Relaxed surfaces of UTi4N4 (I4/m)

Miller indices refer to the conventional cell with roughly a = 7.0 Å, c = 4.3 Å. A slab's termination, or an adsorbate's site, needn't be the most stable one. Unless it was free, the lattice is the bulk crystal's, which may come from another functional.

A (130) slab (80 N, 80 Ti and 20 U atoms), relaxed in r2SCAN:
180
Lattice="8.4669 0 0 0 22.3075 0 0 0 24.5708" pbc="T T F"
U 4.229 2.228 7.47
U 8.462 2.228 7.47
U 2.121 13.382 7.47
U 6.355 13.382 7.47
N 4.227 4.585 7.829
N 8.46 4.585 7.829
N 4.23 8.844 7.752
N 8.464 8.844 7.752
N 2.114 11.075 7.787
N 6.348 11.075 7.787
N 2.123 15.739 7.829
N 6.357 15.739 7.829
N 2.12 19.998 7.752
N 6.353 19.998 7.752
N 0.003 22.229 7.787
N 4.236 22.229 7.787
Ti 2.116 4.756 8.016
Ti 6.35 4.756 8.016
N 2.115 6.719 7.955
N 6.348 6.719 7.955
Ti 2.115 8.812 7.987
Ti 6.349 8.812 7.987
Ti 4.216 10.848 7.991
Ti 8.45 10.848 7.991
Ti 0.001 15.91 8.016
Ti 4.234 15.91 8.016
N 0.002 17.873 7.955
N 4.235 17.873 7.955
Ti 0.001 19.966 7.987
Ti 4.235 19.966 7.987
Ti 2.134 22.001 7.991
Ti 6.367 22.001 7.991
Ti 4.229 6.749 8.13
Ti 8.463 6.749 8.13
Ti 2.121 17.903 8.13
Ti 6.354 17.903 8.13
N 0.004 2.245 9.896
N 4.238 2.245 9.896
Ti 0.005 4.39 9.934
Ti 4.239 4.39 9.934
N 2.113 13.398 9.896
N 6.346 13.398 9.896
Ti 2.111 15.544 9.934
Ti 6.345 15.544 9.934
N 2.122 0.122 10.006
N 6.355 0.122 10.006
Ti 0.004 0.186 9.973
Ti 4.237 0.186 9.973
N 2.12 4.476 9.964
N 6.353 4.476 9.964
Ti 2.113 11.34 9.973
N 4.229 11.276 10.006
Ti 6.346 11.34 9.973
N 8.462 11.276 10.006
N 4.23 15.63 9.964
N 8.464 15.63 9.964
Ti 2.121 2.231 10.056
Ti 6.354 2.231 10.056
Ti 4.229 13.385 10.056
Ti 8.463 13.385 10.056
N 0.001 6.57 10.171
Ti 2.118 6.625 10.192
N 4.234 6.57 10.171
Ti 6.351 6.625 10.192
U 4.232 8.912 10.185
U 8.466 8.912 10.185
N 2.116 17.724 10.171
N 6.35 17.724 10.171
Ti -0.001 17.779 10.192
Ti 4.233 17.779 10.192
U 2.118 20.066 10.185
U 6.352 20.066 10.185
N 0.002 -0.002 12.088
N 4.236 -0.002 12.088
Ti 2.118 0.11 12.075
Ti 6.351 0.11 12.075
N 2.114 11.152 12.088
N 6.348 11.152 12.088
Ti 4.232 11.264 12.075
Ti 8.466 11.264 12.075
Ti 0.002 2.149 12.197
Ti 4.236 2.149 12.197
N 2.118 2.163 12.156
N 6.352 2.163 12.156
Ti 2.115 13.303 12.197
N 4.232 13.317 12.156
Ti 6.348 13.303 12.197
N 8.465 13.317 12.156
U 2.124 4.462 12.285
U 6.357 4.462 12.285
U 4.227 15.615 12.285
U 8.46 15.615 12.285
Ti 0.002 6.774 12.373
N 2.118 6.76 12.414
Ti 4.236 6.774 12.373
N 6.352 6.76 12.414
Ti 2.115 17.928 12.373
N 4.232 17.913 12.414
Ti 6.348 17.928 12.373
N 8.465 17.913 12.414
Ti 2.118 8.813 12.496
Ti 6.351 8.813 12.496
N 0.002 8.925 12.483
N 4.236 8.925 12.483
Ti 4.232 19.967 12.496
Ti 8.466 19.967 12.496
N 2.114 20.079 12.483
N 6.348 20.079 12.483
U 4.232 0.011 14.386
U 8.466 0.011 14.386
Ti 2.118 2.298 14.379
Ti 6.351 2.298 14.379
N 0.001 2.353 14.4
N 4.234 2.353 14.4
U 2.118 11.165 14.386
U 6.352 11.165 14.386
Ti -0.001 13.452 14.379
N 2.116 13.507 14.4
Ti 4.233 13.452 14.379
N 6.35 13.507 14.4
Ti 2.121 6.692 14.515
Ti 6.354 6.692 14.515
Ti 4.229 17.846 14.515
Ti 8.463 17.846 14.515
N 2.12 4.447 14.606
N 6.353 4.447 14.606
Ti 0.005 4.533 14.637
Ti 4.239 4.533 14.637
Ti 0.004 8.737 14.598
Ti 4.237 8.737 14.598
N 2.122 8.801 14.565
N 6.355 8.801 14.565
N 4.23 15.601 14.606
N 8.464 15.601 14.606
Ti 2.111 15.686 14.637
Ti 6.345 15.686 14.637
Ti 2.113 19.891 14.598
Ti 6.346 19.891 14.598
N 4.229 19.955 14.565
N 8.462 19.955 14.565
N 0.004 6.678 14.675
N 4.238 6.678 14.675
N 2.113 17.832 14.675
N 6.346 17.832 14.675
Ti 4.229 2.174 16.441
Ti 8.463 2.174 16.441
Ti 2.121 13.328 16.441
Ti 6.354 13.328 16.441
Ti 2.115 0.111 16.584
Ti 6.349 0.111 16.584
N 2.115 2.204 16.616
N 6.348 2.204 16.616
Ti 2.116 4.167 16.555
Ti 6.35 4.167 16.555
Ti 2.134 9.229 16.579
Ti 6.367 9.229 16.579
Ti 0.001 11.264 16.584
Ti 4.235 11.264 16.584
N 0.002 13.357 16.616
N 4.235 13.357 16.616
Ti 0.001 15.321 16.555
Ti 4.234 15.321 16.555
Ti 4.216 20.383 16.579
Ti 8.45 20.383 16.579
N 4.227 4.338 16.741
N 8.46 4.338 16.741
N 2.123 15.492 16.741
N 6.357 15.492 16.741
N 4.23 0.079 16.819
N 8.464 0.079 16.819
N 0.003 9.001 16.784
N 4.236 9.001 16.784
N 2.12 11.233 16.819
N 6.353 11.233 16.819
N 2.114 20.155 16.784
N 6.348 20.155 16.784
U 4.229 6.695 17.1
U 8.462 6.695 17.1
U 2.121 17.849 17.1
U 6.355 17.849 17.1

A (001) slab (48 N, 48 Ti and 12 U atoms), relaxed in r2SCAN:
108
Lattice="9.9762 0 0 0 9.9762 0 0 0 26.0047" pbc="T T F"
U 4.988 0 7.443
U 0 4.988 7.443
N 2.9 1.032 7.641
N 6.024 2.083 7.645
N 8.94 2.905 7.645
N 2.088 3.956 7.641
N 7.888 6.02 7.641
N 1.036 7.071 7.645
N 3.952 7.893 7.645
N 7.076 8.944 7.641
Ti 7.89 1.103 7.865
Ti 1.103 2.092 7.865
Ti 3.886 2.896 7.865
Ti 7.075 3.885 7.865
Ti 2.901 6.091 7.865
Ti 6.091 7.08 7.865
Ti 8.874 7.884 7.865
Ti 2.087 8.873 7.865
Ti 2.928 1.039 9.832
N 7.875 1.046 9.842
N 1.044 2.102 9.841
Ti 6.029 2.06 9.832
N 3.944 2.886 9.841
Ti 8.936 2.928 9.832
Ti 2.06 3.949 9.832
N 7.089 3.942 9.842
N 2.887 6.034 9.842
Ti 7.916 6.027 9.832
Ti 1.041 7.048 9.832
N 6.032 7.09 9.841
Ti 3.947 7.916 9.832
N 8.932 7.874 9.841
N 2.101 8.93 9.842
Ti 7.048 8.937 9.832
U 0 0 9.862
U 4.988 4.988 9.862
Ti 7.886 1.083 11.921
Ti 1.081 2.092 11.922
Ti 3.907 2.896 11.922
Ti 7.079 3.905 11.921
Ti 2.898 6.071 11.921
Ti 6.069 7.08 11.922
Ti 8.895 7.884 11.922
Ti 2.091 8.893 11.921
U 4.988 0 11.956
N 2.913 1.037 11.965
N 6.027 2.073 11.963
N 8.937 2.915 11.963
N 2.075 3.952 11.965
U 0 4.988 11.956
N 7.901 6.025 11.965
N 1.039 7.061 11.963
N 3.949 7.903 11.963
N 7.063 8.94 11.965
U 0 0 14.048
N 7.901 1.037 14.04
N 1.039 2.073 14.041
N 3.949 2.915 14.041
N 7.063 3.952 14.04
U 4.988 4.988 14.048
N 2.913 6.025 14.04
N 6.027 7.061 14.041
N 8.937 7.903 14.041
N 2.075 8.94 14.04
Ti 2.898 1.083 14.084
Ti 6.069 2.092 14.083
Ti 8.895 2.896 14.083
Ti 2.091 3.905 14.084
Ti 7.886 6.071 14.084
Ti 1.081 7.08 14.083
Ti 3.907 7.884 14.083
Ti 7.079 8.893 14.084
U 4.988 0 16.143
U 0 4.988 16.143
N 2.887 1.046 16.163
Ti 7.916 1.039 16.173
Ti 1.041 2.06 16.173
N 6.032 2.102 16.164
Ti 3.947 2.928 16.173
N 8.932 2.886 16.164
N 2.101 3.942 16.163
Ti 7.048 3.949 16.173
Ti 2.928 6.027 16.173
N 7.875 6.034 16.163
Ti 6.029 7.048 16.173
N 1.044 7.09 16.164
N 3.944 7.874 16.164
Ti 8.936 7.916 16.173
Ti 2.06 8.937 16.173
N 7.089 8.93 16.163
Ti 2.901 1.103 18.14
Ti 6.091 2.092 18.139
Ti 8.874 2.896 18.139
Ti 2.087 3.885 18.14
Ti 7.89 6.091 18.14
Ti 1.103 7.08 18.139
Ti 3.886 7.884 18.139
Ti 7.075 8.873 18.14
N 7.888 1.032 18.364
N 1.036 2.083 18.36
N 3.952 2.905 18.36
N 7.076 3.956 18.364
N 2.9 6.02 18.364
N 6.024 7.071 18.36
N 8.94 7.893 18.36
N 2.088 8.944 18.364
U 0 0 18.562
U 4.988 4.988 18.562
